Relaxed surfaces of CuTaO3 (C2/m)

Miller indices refer to the conventional cell with roughly a = 9.5 Å, b = 8.5 Å, c = 6.8 Å, beta = 90.2°. A slab's termination, or an adsorbate's site, needn't be the most stable one. Unless it was free, the lattice is the bulk crystal's, which may come from another functional.

A (110) slab (8 Cu, 24 O and 8 Ta atoms), relaxed in r2SCAN:
40
Lattice="6.3937 0 0 -0.0182 6.7618 0 0 0 26.755" pbc="T T F"
O 2.092 5.39 7.344
Cu 1.477 0.293 7.682
O 6.152 4.083 7.829
O 3.52 3.03 7.945
O 0.831 1.994 7.976
Cu 5.503 5.763 8.001
O 4.896 0.643 8.244
Ta 1.767 3.815 8.179
Ta 5.253 2.399 8.472
O 1.757 4.146 10.019
O 5.324 2.658 10.357
O 2.287 6.627 11.412
O 6.14 5.125 11.733
Ta 1.783 4.938 11.777
Cu 1.568 1.378 12.014
Ta 5.241 3.378 12.108
O 3.532 4.116 12.102
Cu 5.512 6.76 12.393
O 0.902 2.997 12.557
O 4.796 1.631 12.932
O 1.58 5.131 13.823
O 5.474 3.765 14.198
Cu 0.864 0.002 14.362
Ta 1.135 3.384 14.647
O 2.843 2.646 14.653
Cu 4.807 5.384 14.741
O 0.235 1.637 15.022
Ta 4.593 1.824 14.978
O 4.088 0.134 15.343
O 1.052 4.103 16.398
O 4.618 2.616 16.736
Ta 1.123 4.363 18.283
O 1.479 6.119 18.511
Ta 4.608 2.947 18.576
Cu 0.873 0.999 18.754
O 2.856 3.732 18.81
O 5.545 4.768 18.779
O 0.223 2.679 18.926
Cu 4.898 6.469 19.073
O 4.283 1.372 19.411

A (111) slab (12 Cu, 36 O and 12 Ta atoms), relaxed in r2SCAN with the first 24 atoms held:
60
Lattice="6.3937 0 0 -0.7169 9.2909 0 0 0 29.4397" pbc="T T F"
Cu 4.13 9.241 12.047
O 0.206 5.983 12.075
O 4.772 7.666 12.739
Cu 0.848 4.409 12.768
O 1.561 2.868 13.342
O 4.082 5.255 13.293
Ta 0.434 7.699 13.335
O 2.153 7.194 13.869
Cu 4.817 3.687 14.007
O 1.005 0.117 14.078
O 5.45 2.04 14.638
Ta 3.903 6.792 14.633
Ta 1.093 1.925 14.806
O -0.453 6.677 14.802
Cu 0.179 5.03 15.433
O 3.991 8.601 15.361
O 2.843 1.523 15.571
Ta 4.562 1.018 16.105
O 0.914 3.462 16.147
O 3.436 5.849 16.097
O 0.224 1.051 16.701
Cu 4.148 4.308 16.672
O 4.791 2.734 17.364
Cu 0.15 8.767 17.393
O 0.956 2.251 7.905
Cu 1.452 0.519 8.376
O 1.326 8.128 8.81
O 4.64 1.08 9.175
O 0.89 5.19 9.163
Ta 1.12 3.322 9.352
Cu 4.715 8.779 9.595
O 2.824 3.061 9.9
O 5.396 7.077 10.05
Ta 1.028 6.92 10.112
Ta 4.501 2.315 10.533
O 0.145 2.421 10.729
O 4.85 4.312 10.676
O 2.795 6.406 10.838
Cu 0.851 0.707 11.049
Ta 4.524 5.965 11.458
O 0.931 8.389 11.542
O 3.972 1.552 12.084
O 1.024 7.165 17.355
O 4.065 0.328 17.897
Ta 0.473 2.752 17.982
Cu 4.145 8.01 18.391
O 2.202 2.311 18.602
O 4.851 6.296 18.711
O 0.146 4.405 18.764
Ta 0.495 6.402 18.907
Ta 3.969 1.797 19.328
O 5.994 1.64 19.39
O 2.172 5.656 19.54
Cu -0.436 9.229 19.844
Ta 3.876 5.395 20.087
O 4.106 3.527 20.276
O 0.357 7.637 20.265
O 3.67 0.589 20.63
Cu 3.544 8.198 21.064
O 4.04 6.466 21.534

A (111) slab (20 Cu, 60 O and 20 Ta atoms), relaxed in r2SCAN with the first 24 atoms held:
100
Lattice="6.3937 0 0 -0.7169 9.2909 0 0 0 38.6904" pbc="T T F"
O 0.224 1.051 16.701
Cu 4.148 4.308 16.672
O 4.791 2.734 17.364
Cu 0.15 8.767 17.393
O 4.1 0.322 17.918
Ta 0.452 2.766 17.96
O 0.862 7.227 17.968
O 2.171 2.261 18.494
Cu 4.119 8.045 18.632
O 0.307 4.475 18.704
Ta 3.921 1.859 19.259
O 4.751 6.399 19.263
O 5.958 1.744 19.427
Ta 0.395 6.284 19.432
O 4.009 3.668 19.987
Cu 0.197 0.098 20.058
O 2.145 5.882 20.196
O 3.454 0.917 20.723
Ta 3.864 5.377 20.73
O 0.216 7.821 20.772
O 5.919 5.409 21.326
Cu 3.449 8.667 21.297
Cu 0.168 3.835 22.018
O 4.092 7.093 21.99
O 0.814 2.588 8.334
Cu 1.391 0.847 8.577
O 1.328 8.432 8.758
O 0.904 5.484 9.18
O 4.303 1.28 9.38
Cu 4.579 9.035 9.703
Ta 0.822 3.672 9.767
Ta 1.064 7.203 10.042
O 5.412 7.352 10.011
O 2.553 3.442 10.424
O 5.033 4.466 10.375
Ta 4.266 2.518 10.71
O 2.859 6.625 10.724
O -0.11 2.494 11.035
Cu 0.729 0.84 11.193
Ta 4.566 6.111 11.29
O 0.951 8.557 11.562
O 0.249 6.117 11.927
Cu 4.739 0.094 12.337
O 3.865 1.702 12.288
O 4.778 7.724 12.683
Cu 0.868 4.582 12.759
O 4.123 5.289 13.076
Ta 0.446 7.742 13.295
O 1.505 3.044 13.458
O 2.159 7.189 13.795
Cu 4.79 3.696 13.896
O 1.016 0.151 14.078
Ta 3.921 6.787 14.519
O 5.456 2.083 14.674
O -0.447 6.668 14.726
Ta 1.095 1.959 14.833
O 3.979 8.587 15.315
Cu 0.155 5.037 15.416
O 2.851 1.54 15.583
O 3.466 5.795 15.954
Ta 4.566 1.005 16.094
O 0.907 3.489 16.17
O 3.409 4.654 22.52
Ta -0.25 7.138 22.597
O 0.85 2.348 22.737
O 1.465 6.603 23.107
Cu 4.161 3.106 23.274
O -0.38 8.847 23.375
Ta 3.221 6.184 23.858
O 4.763 1.475 23.965
O 5.254 6.06 24.017
Ta 0.395 1.357 24.171
O 3.3 7.993 24.613
Cu 5.92 4.447 24.795
O 2.157 0.955 24.896
O 2.811 5.099 25.232
Ta 3.87 0.401 25.396
O 0.193 2.854 25.614
Cu 3.448 3.562 25.931
O 5.932 0.42 26.008
O 0.45 6.441 26.403
Cu -0.423 8.049 26.353
O 4.067 2.026 26.763
O 2.648 8.877 27.128
Ta 6.144 2.032 27.401
Cu 3.587 7.303 27.497
O 4.426 5.649 27.655
O 1.457 1.518 27.967
Ta 0.05 5.625 27.98
O 5.677 3.677 28.315
O 1.763 4.701 28.266
Ta 3.252 0.941 28.648
O 5.298 0.792 28.68
Ta 3.494 4.471 28.923
Cu 5.414 8.399 28.987
O 0.013 6.864 29.31
O 3.412 2.659 29.511
O 2.271 9.002 29.933
Cu 2.925 7.296 30.113
O 3.502 5.555 30.356

A (11-1) slab (12 Cu, 36 O and 12 Ta atoms), relaxed in r2SCAN:
60
Lattice="6.3937 0 0 0.6804 9.2685 0 0 0 28.6682" pbc="T T F"
O 1.236 5.512 7.757
Cu 6.311 6.762 8.105
O 4.804 1.566 8.281
O 4.986 7.926 8.597
O 0.749 2.813 8.909
O 3.426 3.934 8.992
Ta 5.136 3.165 9.246
Ta 1.651 4.653 9.295
Ta 4.651 0.109 9.594
O 0.237 0.162 9.647
O 5.996 4.854 9.803
Cu 1.576 7.721 9.858
O 2.909 0.951 10.072
O 2.205 6.07 10.448
Ta 1.27 1.631 10.564
O 5.346 2.142 10.801
O 1.582 3.4 11.261
Cu 5.408 5.522 11.409
O 5.343 8.713 11.488
Cu 1.551 6.637 12.06
O 0.997 0.838 12.244
Cu 4.755 2.908 12.343
Cu 0.876 4.202 12.816
O 4.709 6.354 12.901
Ta 5.264 8.23 13.289
O 0.882 7.607 13.469
O 3.546 8.808 13.785
O 4.112 3.603 13.852
Ta 1.101 0.299 14.089
O 5.434 0.511 14.235
O 6.618 4.986 14.433
Ta 4.558 5.198 14.579
O 1.547 1.894 14.816
O 2.793 5.958 14.884
O 5.457 7.158 15.2
Ta 1.075 6.535 15.379
O 1.63 8.411 15.767
Cu 4.782 1.295 15.852
Cu 0.904 2.589 16.325
O 4.662 4.659 16.424
Cu 4.788 8.128 16.608
O 0.996 6.053 17.18
Cu 0.931 9.244 17.26
O 4.077 2.097 17.407
O 0.313 3.355 17.867
Ta 4.389 3.866 18.104
O 4.134 8.695 18.22
O 2.749 4.546 18.596
Cu 4.763 7.044 18.81
O 6.056 0.643 18.865
O 5.422 5.335 19.021
Ta 1.007 5.388 19.074
Ta 4.007 0.844 19.373
Ta 0.522 2.332 19.422
O 2.233 1.563 19.676
O 4.909 2.684 19.759
O 1.353 6.84 20.071
O 0.854 3.931 20.387
Cu 6.421 8.004 20.563
O 5.103 9.253 20.912

A (010) slab (12 Cu, 36 O and 12 Ta atoms), relaxed in r2SCAN:
60
Lattice="6.7618 0 0 0.0345 9.5231 0 0 0 29.3365" pbc="T T F"
Cu 0 0 6.738
O 1.834 0.216 6.741
O 4.962 9.307 6.741
Ta 3.381 0 7.676
O 3.732 1.452 8.85
O 3.065 8.071 8.85
O 6.323 2.277 9.796
O 0.473 7.246 9.796
Cu 1.233 2.88 10.099
Cu 5.563 6.643 10.099
Ta 4.587 2.309 10.34
Ta 2.21 7.214 10.34
O 2.953 3.439 10.464
O 3.844 6.084 10.464
Cu 0.017 4.762 11.532
O 5.12 3.879 11.568
O 1.676 5.645 11.568
O 4.29 1.085 11.741
O 2.506 8.439 11.741
Ta 3.398 4.762 11.985
Ta 3.381 0 13.01
O 1.655 0.928 13.311
O 2.683 3.538 13.274
O 4.113 5.985 13.274
O 5.141 8.595 13.311
Cu 0 0 13.393
O 3.799 1.238 14.668
Cu 5.424 2.102 14.668
Ta 1.87 2.501 14.668
O 0.162 3.076 14.668
O 6.634 6.447 14.668
Ta 4.927 7.022 14.668
Cu 1.372 7.421 14.668
O 2.997 8.285 14.668
Cu 0 0 15.943
O 1.655 0.928 16.026
O 5.141 8.595 16.026
O 2.683 3.538 16.062
O 4.113 5.985 16.062
Ta 3.381 0 16.327
Ta 3.398 4.762 17.352
O 4.29 1.085 17.596
O 2.506 8.439 17.596
O 5.12 3.879 17.768
Cu 0.017 4.762 17.805
O 1.676 5.645 17.768
O 2.953 3.439 18.873
O 3.844 6.084 18.873
Ta 4.587 2.309 18.996
Ta 2.21 7.214 18.996
Cu 1.233 2.88 19.237
Cu 5.563 6.643 19.237
O 6.323 2.277 19.54
O 0.473 7.246 19.54
O 3.732 1.452 20.486
O 3.065 8.071 20.486
Ta 3.381 0 21.661
Cu 0 0 22.599
O 1.834 0.216 22.596
O 4.962 9.307 22.596

A (001) slab (16 Cu, 48 O and 16 Ta atoms), relaxed in r2SCAN:
80
Lattice="6.3937 0 0 1.3973 12.7107 0 0 0 28.4235" pbc="T T F"
O 4.413 4.435 7.767
O 5.112 10.79 7.767
Cu 2.599 4.635 8.136
Cu 3.298 10.99 8.136
O 0.969 4.73 9.044
O 1.668 11.086 9.044
O 4.533 0.389 9.2
O 5.232 6.744 9.2
Cu 2.629 0.765 9.338
Ta 5.365 4.732 9.281
Cu 3.328 7.121 9.338
Ta 6.064 11.087 9.281
O 5.518 2.908 9.999
O 6.217 9.263 9.999
O 1.025 0.77 10.389
O 1.724 7.126 10.389
O 3.725 4.832 10.466
O 4.424 11.187 10.466
Ta 5.359 1.25 10.811
Ta 6.058 7.605 10.811
Ta 1.902 5.04 10.891
Ta 2.601 11.395 10.891
O 6.266 5.517 11.222
O 6.965 11.873 11.222
O 1.656 3.331 11.595
O 2.355 9.687 11.595
O 3.644 1.378 11.652
O 4.343 7.734 11.652
Ta 1.859 1.578 12.415
Ta 2.558 7.933 12.415
O 6.202 1.602 12.571
O 2.326 5.911 12.619
O 6.901 7.957 12.571
O 3.025 12.266 12.619
Cu 5.543 4.953 12.818
Cu 6.242 11.308 12.818
O 2.27 2.013 14.11
O 2.969 8.369 14.11
Cu 5.517 0.953 14.187
Cu 1.539 5.37 14.237
Cu 6.216 7.308 14.187
Cu 2.238 11.725 14.237
O 4.786 4.309 14.314
O 5.484 10.665 14.314
Cu 1.513 1.37 15.606
Cu 2.211 7.725 15.606
O 4.729 0.412 15.804
O 5.428 6.767 15.804
O 0.853 4.721 15.852
O 1.552 11.076 15.852
Ta 5.196 4.745 16.009
Ta 5.895 11.1 16.009
O 5.399 2.991 16.829
O 3.412 4.944 16.772
O 6.098 9.347 16.829
O 4.11 11.3 16.772
O 0.79 0.805 17.201
O 1.488 7.161 17.201
Ta 5.154 1.283 17.532
Ta 5.852 7.638 17.532
Ta 1.697 5.073 17.612
Ta 2.395 11.428 17.612
O 3.331 1.491 17.957
O 6.031 5.552 18.034
O 4.029 7.846 17.957
O 6.729 11.908 18.034
O 1.537 3.415 18.425
O 2.236 9.771 18.425
Ta 1.691 1.591 19.142
Cu 4.426 5.557 19.086
Ta 2.389 7.946 19.142
Cu 5.125 11.913 19.086
O 2.522 5.934 19.223
O 3.221 12.289 19.223
O 6.087 1.592 19.379
O 6.786 7.948 19.379
Cu 4.456 1.688 20.287
Cu 5.155 8.043 20.287
O 2.642 1.888 20.656
O 3.341 8.243 20.656

A (211) slab (24 Cu, 72 O and 24 Ta atoms), relaxed in r2SCAN:
120
Lattice="10.8879 0 0 -2.4678 14.2693 0 0 0 28.2751" pbc="T T F"
O 7.177 7.078 7.974
O -1.889 12.47 8.095
O 7.968 9.746 8.867
Cu -1.194 13.986 8.891
O 9.635 6.296 8.986
Ta 8.224 7.809 9.146
O 10.432 2.273 9.238
Cu 8.648 4.702 9.151
Ta 7.828 11.649 9.19
O 6.482 13.151 9.192
Cu 9.74 0.583 9.263
O 7.665 3.195 9.445
O 3.735 12.217 9.604
O 1.995 1.127 9.854
O 0.616 4.583 10.285
Ta 0.855 2.61 10.485
Ta 4.959 12.985 10.539
O 6.859 0.621 10.569
Ta -0.059 6.314 10.608
O -1.035 8.119 10.633
Ta 6.751 2.513 10.829
O 7.381 7.33 10.807
O 6.219 11.242 10.779
O 8.766 11.895 10.767
O 5.504 4.071 11.017
Cu 6.534 5.657 10.974
Cu 5.214 9.719 11.036
Cu 2.5 0.029 11.227
O 4.242 8.225 11.224
O 1.551 7.094 11.263
O 2.715 3.258 11.389
Cu 10.079 0.611 12.084
O 0.085 2.188 12.082
O 9.762 6.005 12.111
O 7.816 2.835 12.347
Cu 8.736 4.465 12.274
Ta 8.726 7.975 12.332
O 7.93 9.673 12.299
O 6.642 13.325 12.257
Ta 4.045 3.86 12.44
Ta 3.074 7.534 12.396
Ta 7.654 11.562 12.359
O 4.197 12.535 12.387
O 5.269 2.102 12.526
O 3.706 5.726 12.532
Cu 3.287 10.92 12.603
O 0.659 13.384 12.726
Cu 4.26 0.575 12.844
O 2.169 9.426 12.751
O -0.599 8.554 13.302
O -1.806 12.092 13.434
O 7.743 7.14 13.618
Cu 6.786 5.65 13.762
O 6.267 11.231 13.752
O 7.044 0.515 13.899
Cu 5.244 9.684 13.887
O 5.722 4.186 14.025
Ta 5.316 13.005 13.981
Ta 6.667 2.347 14.095
O 4.252 8.121 14.058
O 3.324 3.416 14.217
Ta 0.909 9.19 14.18
O 1.853 7.351 14.25
Ta -0.208 12.801 14.294
Cu 2.331 1.853 14.388
O 0.531 11.022 14.376
O 1.309 0.306 14.523
Cu 0.79 5.887 14.513
O -0.168 4.397 14.657
O 6.914 13.714 14.841
O 8.175 2.982 14.973
Cu 3.316 10.962 15.431
O 5.406 2.111 15.524
O 4.449 12.423 15.549
Cu 4.289 0.617 15.672
O 3.869 5.81 15.743
O 2.307 9.435 15.749
Ta 3.53 7.677 15.835
Ta 9.737 3.562 15.943
Ta 4.502 4.003 15.879
O -0.24 8.702 15.928
O 0.911 13.271 15.888
Ta 8.342 14.244 15.916
O 10.534 1.864 15.976
Cu -1.161 7.072 16.001
O -1.534 12.481 16.018
O 8.702 5.532 16.164
O 7.491 9.349 16.193
Cu 8.385 10.926 16.191
O 4.86 8.279 16.886
O 6.025 4.443 17.012
Cu 5.076 11.508 17.049
O 3.334 3.312 17.051
Cu 2.361 1.818 17.239
Cu 1.042 5.88 17.301
O 2.071 7.465 17.258
Ta 0.825 9.024 17.446
O 1.357 0.295 17.496
O 0.195 4.207 17.468
O 7.23 13.912 17.508
O 8.611 3.418 17.642
Ta 7.635 5.223 17.667
O 0.717 10.916 17.706
Ta 0.149 12.821 17.736
Ta 6.721 8.927 17.79
O 6.959 6.954 17.99
O 5.58 10.41 18.421
O 1.373 13.589 18.671
O -0.089 8.342 18.83
O 8.031 9.264 19.037
Cu 8.723 10.954 19.013
Ta 10.24 3.728 19.129
Cu -1.072 6.835 19.124
O -1.374 12.656 19.083
Ta 8.168 14.158 19.085
O 8.828 5.241 19.289
O 10.496 1.791 19.408
Cu 6.302 11.821 19.384
O 6.997 13.336 20.181
O 0.399 4.459 20.301

A (311) slab (16 Cu, 48 O and 16 Ta atoms), relaxed in r2SCAN:
80
Lattice="9.3185 0 0 -1.0116 10.8408 0 0 0 25.4248" pbc="T T F"
O 1.317 2.437 7.337
O 1.069 9.617 7.423
O 2.625 7.2 7.472
Cu 8.872 2.775 7.581
O 5.951 5.688 7.592
Cu 4.263 6.493 7.611
O 7.117 3.103 7.789
O -0.426 7.303 8.092
O 4.186 3.22 8.276
Ta 1.411 8.23 8.402
Ta 7.26 6.615 8.586
Ta 2.436 2.59 8.746
Ta 5.894 3.759 8.937
O 2.959 9.174 9.481
O 7.593 5.074 9.635
O 2.601 0.961 9.705
Cu 0.021 4.38 9.719
Cu 4.573 8.243 9.673
O 1.757 3.831 9.886
O 6.362 7.635 9.862
O 7.691 0.042 10.19
Cu 3.379 5.988 10.226
O 6.165 2.546 10.332
O 5.125 5.196 10.334
O 1.652 6.767 10.26
O 0.539 9.122 10.331
Cu 8.259 10.035 10.324
Ta 2.288 10.41 10.819
O 4.961 0.27 11.237
Ta 6.794 1.017 11.413
Ta 6.435 6.097 11.511
O 8.253 6.863 11.497
Ta 0.681 7.55 11.684
O 8.303 2.064 12.203
O 2.348 8.807 12.189
Cu 0.595 1.099 12.34
Cu 3.953 7.911 12.321
O 2.275 0.258 12.414
O 6.933 4.587 12.488
O 2.812 3.776 12.729
O 5.495 7.065 12.696
O 1.374 6.254 12.937
O 6.032 10.583 13.011
Cu 4.354 2.93 13.104
Cu 7.711 9.742 13.085
O 5.958 2.033 13.236
O 0.004 8.776 13.222
Ta 7.625 3.291 13.741
O 0.054 3.978 13.928
Ta 1.872 4.744 13.914
Ta 1.513 9.824 14.012
O 3.345 10.571 14.188
Ta 6.019 0.431 14.606
Cu 0.048 0.805 15.1
O 7.768 1.718 15.094
O 3.182 5.645 15.091
O 2.141 8.295 15.093
O 6.655 4.074 15.165
Cu 4.928 4.853 15.198
O 0.616 10.799 15.235
O 6.55 7.01 15.539
O 1.945 3.206 15.563
Cu 8.286 6.461 15.706
O 5.706 9.88 15.719
Cu 3.734 2.598 15.752
O 0.714 5.767 15.79
O 5.348 1.666 15.943
Ta 2.412 7.082 16.488
Ta 5.871 8.25 16.679
Ta 1.046 4.226 16.839
Ta 6.896 2.611 17.023
O 4.121 7.62 17.149
O 8.733 3.538 17.333
O 1.19 7.738 17.636
Cu 4.044 4.348 17.813
O 2.356 5.153 17.833
Cu -0.565 8.065 17.844
O 7.238 1.224 18.002
O 5.681 3.641 17.953
O 6.99 8.404 18.088
